Relaxed structures: P4/nmm ZrSiS(001) on Fd-3m Lu2Ti2O7(100)

4 cells of ZrSiS(001) on 1 of Lu2Ti2O7(100), with [010] along [011]; the film is strained by −0.9% and −0.9% in the plane and +1.0% along its normal. The learned potential PET-MAD placed the film on the substrate, for up to three pairs of terminations. DFT then relaxed up to 6 Å on each side of the interface, with the rest of the substrate held and the rest of the film rigid, and the same atoms of each slab alone.

The interface (16 Lu, 56 O, 16 S, 16 Si, 16 Ti and 16 Zr atoms), relaxed in r2SCAN+rVV10:
136
Lattice="7.0265 0 0 0 7.0265 0 0 0 51.2" pbc="T T F"
O 4.75 1.929 6.814
O 4.758 5.097 6.817
Ti 4.697 3.513 7.701
Lu 5.204 0.005 7.752
O 3.217 3.514 8.898
O 3.661 0.001 9.108
O 5.637 2.237 9.093
O 5.636 4.782 9.097
O 6.994 7.024 9.442
Lu 3.578 1.779 10.236
Lu 3.577 5.252 10.237
Ti 6.825 1.707 10.32
Ti 6.823 5.31 10.322
O 0.046 3.511 11.124
O 1.541 1.456 11.297
O 1.54 5.573 11.297
O 5.525 1.45 11.544
O 5.524 5.577 11.544
O 3.549 3.514 11.585
O 3.53 0 12.082
Ti 1.794 7.024 12.646
Lu 1.743 3.51 12.688
Lu 5.252 3.514 12.795
Ti 5.277 0 12.877
O 0 0 13.586
O 2.046 1.467 13.995
O 4.981 1.467 13.995
O 0 3.513 13.995
O 2.046 5.559 13.995
O 4.981 5.559 13.995
O 3.513 3.513 14.404
Lu 0 1.757 15.237
Ti 3.513 1.757 15.237
Lu 0 5.27 15.237
Ti 3.513 5.27 15.237
O 3.513 0 16.07
O 0 0 16.479
O 2.046 2.046 16.479
O 4.981 2.046 16.479
O 2.046 4.981 16.479
O 4.981 4.981 16.479
O 0 3.513 16.888
Lu 1.757 0 17.721
Lu 5.27 0 17.721
Ti 1.757 3.513 17.721
Ti 5.27 3.513 17.721
O 3.513 3.513 18.554
O 3.513 0 18.963
O 1.467 2.046 18.963
O 5.559 2.046 18.963
O 1.467 4.981 18.963
O 5.559 4.981 18.963
O 0 0 19.373
Ti 0 1.757 20.205
Lu 3.513 1.757 20.205
Ti 0 5.27 20.205
Lu 3.513 5.27 20.205
O 0 3.513 21.038
O 1.467 1.467 21.448
O 5.559 1.467 21.448
O 3.513 3.513 21.448
O 1.467 5.559 21.448
O 5.559 5.559 21.448
O 3.513 0 21.857
Lu 1.718 3.511 22.601
Ti 1.752 7.026 22.571
Ti 5.297 0.006 22.768
Lu 5.257 3.525 22.75
O 0.017 7.026 23.365
O 0.042 3.514 23.821
O 1.994 1.479 23.893
O 1.996 5.55 23.894
O 5.075 1.484 24.129
O 5.076 5.539 24.127
O 3.556 3.513 24.272
Ti 3.327 1.741 25.091
Lu 0.09 1.763 25.137
Lu 0.092 5.268 25.135
Ti 3.329 5.288 25.092
O 3.465 0.001 25.9
O 0.234 0.001 26.224
O 2.16 2.227 26.366
O 2.162 4.8 26.366
O 6.819 3.515 26.491
Lu 1.843 0.003 27.544
Ti 1.187 3.516 27.725
O 1.23 1.845 28.576
O 1.229 5.187 28.576
S 3.16 0.003 29.923
S 6.47 0.003 29.926
S 3.175 3.516 29.896
S 6.461 3.516 29.949
Zr 1.283 1.773 30.762
Zr 1.283 5.26 30.762
Zr 4.827 1.761 30.916
Zr 4.827 5.272 30.916
Si 1.303 0.003 33.019
Si 3.042 1.761 33.05
Si 1.304 3.517 33.022
Si 3.042 5.272 33.05
Si 4.815 0.003 33.077
Si 6.591 1.76 33.055
Si 4.815 3.517 33.078
Si 6.591 5.273 33.055
Zr 3.059 0.003 35.248
Zr 6.572 0.003 35.248
Zr 3.059 3.517 35.248
Zr 6.572 3.517 35.248
S 1.302 1.76 36.15
S 4.816 1.76 36.15
S 1.302 5.274 36.15
S 4.816 5.274 36.15
S 3.06 0.003 38.158
S 6.573 0.003 38.158
S 3.06 3.516 38.158
S 6.573 3.516 38.158
Zr 1.303 1.759 39.06
Zr 4.816 1.759 39.06
Zr 1.303 5.272 39.06
Zr 4.816 5.272 39.06
Si 1.301 0.002 41.226
Si 4.814 0.002 41.226
Si 3.059 1.761 41.228
Si 6.573 1.761 41.228
Si 1.301 3.515 41.226
Si 4.814 3.515 41.226
Si 3.059 5.274 41.228
Si 6.573 5.274 41.228
Zr 3.061 0.004 43.394
Zr 6.574 0.004 43.394
Zr 3.061 3.518 43.394
Zr 6.574 3.518 43.394
S 1.304 1.761 44.364
S 4.817 1.761 44.364
S 1.304 5.274 44.364
S 4.817 5.274 44.364

The strained slab of P4/nmm ZrSiS(001) alone (16 S, 16 Si and 16 Zr atoms), relaxed in r2SCAN+rVV10:
48
Lattice="7.0265 0 0 0 7.0265 0 0 0 28" pbc="T T F"
S 3.08 0.005 6.749
S 6.594 0.005 6.749
S 3.08 3.518 6.749
S 6.594 3.518 6.749
Zr 1.324 1.761 7.723
Zr 4.837 1.761 7.723
Zr 1.324 5.274 7.723
Zr 4.837 5.274 7.723
Si 1.324 0.004 9.903
Si 4.837 0.004 9.903
Si 3.08 1.761 9.903
Si 6.593 1.761 9.903
Si 1.324 3.518 9.903
Si 4.837 3.518 9.903
Si 3.08 5.274 9.903
Si 6.593 5.275 9.903
Zr 3.08 0.004 12.099
Zr 6.593 0.004 12.099
Zr 3.08 3.518 12.099
Zr 6.593 3.518 12.099
S 1.323 1.761 13.001
S 4.837 1.761 13.001
S 1.323 5.274 13.001
S 4.837 5.274 13.001
S 3.081 0.004 15.009
S 6.594 0.004 15.009
S 3.081 3.517 15.009
S 6.594 3.517 15.009
Zr 1.325 1.76 15.911
Zr 4.838 1.76 15.911
Zr 1.325 5.274 15.911
Zr 4.838 5.274 15.911
Si 1.322 0.003 18.077
Si 4.835 0.003 18.077
Si 3.081 1.762 18.079
Si 6.594 1.762 18.079
Si 1.322 3.516 18.077
Si 4.835 3.516 18.077
Si 3.081 5.275 18.079
Si 6.594 5.275 18.079
Zr 3.082 0.005 20.244
Zr 6.595 0.005 20.244
Zr 3.082 3.518 20.244
Zr 6.595 3.518 20.244
S 1.325 1.762 21.215
S 4.839 1.762 21.215
S 1.325 5.275 21.215
S 4.839 5.275 21.215

The interface (16 Lu, 56 O, 16 S, 16 Si, 16 Ti and 16 Zr atoms), relaxed in r2SCAN+rVV10:
136
Lattice="7.0265 0 0 0 7.0265 0 0 0 51.2" pbc="T T F"
O 5.327 2.233 6.828
Ti 5.226 3.566 8.015
Lu 5.542 0.495 8.138
O 6.203 5.16 8.446
O 3.625 4.047 8.687
O 3.726 0.233 9.063
O 1.24 2.646 9.12
O 5.452 2.341 9.343
O 0.018 0.213 9.628
Lu 3.162 2.167 9.911
Ti 6.925 5.449 10.236
Ti 0.147 2.038 10.366
Lu 3.471 5.583 10.36
O 1.487 5.775 11.224
O 7.019 3.738 11.292
O 5.481 5.717 11.268
O 1.588 1.591 11.517
O 3.498 3.651 11.499
O 5.718 1.524 11.693
O 3.51 6.974 12.175
Ti 1.77 0.03 12.779
Ti 5.303 0.12 12.777
Lu 1.813 3.494 12.843
Lu 5.262 3.48 12.756
O 0 0 13.619
O 2.046 1.467 14.029
O 4.981 1.467 14.029
O 0 3.513 14.029
O 2.046 5.559 14.029
O 4.981 5.559 14.029
O 3.513 3.513 14.438
Lu 0 1.757 15.271
Ti 3.513 1.757 15.271
Lu 0 5.27 15.271
Ti 3.513 5.27 15.271
O 3.513 0 16.104
O 0 0 16.513
O 2.046 2.046 16.513
O 4.981 2.046 16.513
O 2.046 4.981 16.513
O 4.981 4.981 16.513
O 0 3.513 16.922
Lu 1.757 0 17.755
Lu 5.27 0 17.755
Ti 1.757 3.513 17.755
Ti 5.27 3.513 17.755
O 3.513 3.513 18.588
O 3.513 0 18.997
O 1.467 2.046 18.997
O 5.559 2.046 18.997
O 1.467 4.981 18.997
O 5.559 4.981 18.997
O 0 0 19.406
Ti 0 1.757 20.239
Lu 3.513 1.757 20.239
Ti 0 5.27 20.239
Lu 3.513 5.27 20.239
O 0 3.513 21.072
O 1.467 1.467 21.481
O 5.559 1.467 21.481
O 3.513 3.513 21.481
O 1.467 5.559 21.481
O 5.559 5.559 21.481
O 3.513 0 21.891
Lu 1.757 3.568 22.74
Lu 5.324 3.577 22.655
Ti 1.78 6.908 22.734
Ti 5.271 7.016 22.716
O 7.019 0.048 23.354
O 2.146 5.506 23.848
O 7.017 3.417 23.95
O 5.086 5.463 23.964
O 1.972 1.394 24.15
O 5.006 1.307 24.241
O 3.527 3.355 24.238
Lu 7.003 1.499 25.071
Ti 3.407 1.645 25.202
Ti 3.686 5.052 25.193
Lu 6.77 4.978 25.465
O 3.488 6.897 25.841
O 1.954 4.733 26.234
O 0.285 6.874 26.337
O 4.875 4.578 26.39
O 0.077 3.066 26.683
O 2.603 1.961 26.972
Lu 2.049 6.667 27.386
Ti 1.616 3.449 27.497
O 2.025 4.926 28.657
S 3.914 6.809 29.842
S 0.347 3.137 29.907
S 3.944 3.168 29.91
S 0.341 6.835 29.87
Zr 2.136 4.977 30.74
Zr 5.64 4.983 30.839
Zr 2.154 1.476 30.908
Zr 5.636 1.471 30.887
Si 2.143 3.243 33.04
Si 5.656 3.241 33.044
Si 0.389 4.989 33.016
Si 3.894 4.987 33.019
Si 2.14 6.731 33.036
Si 5.655 6.731 33.041
Si 0.388 1.471 33.059
Si 3.894 1.473 33.062
Zr 0.387 3.23 35.238
Zr 3.9 3.23 35.238
Zr 0.387 6.743 35.238
Zr 3.9 6.743 35.238
S 2.143 1.474 36.139
S 5.656 1.474 36.139
S 2.143 4.987 36.139
S 5.656 4.987 36.139
S 0.387 3.229 38.148
S 3.901 3.229 38.148
S 0.387 6.743 38.148
S 3.901 6.743 38.148
Zr 2.144 1.473 39.05
Zr 5.657 1.473 39.05
Zr 2.144 4.986 39.05
Zr 5.657 4.986 39.05
Si 0.387 1.474 41.217
Si 3.9 1.474 41.217
Si 2.142 3.228 41.215
Si 5.655 3.228 41.215
Si 0.387 4.988 41.217
Si 3.9 4.988 41.217
Si 2.142 6.742 41.215
Si 5.655 6.742 41.215
Zr 0.388 3.231 43.383
Zr 3.901 3.231 43.383
Zr 0.388 6.744 43.383
Zr 3.901 6.744 43.383
S 2.145 1.474 44.354
S 5.658 1.474 44.354
S 2.145 4.987 44.354
S 5.658 4.987 44.354
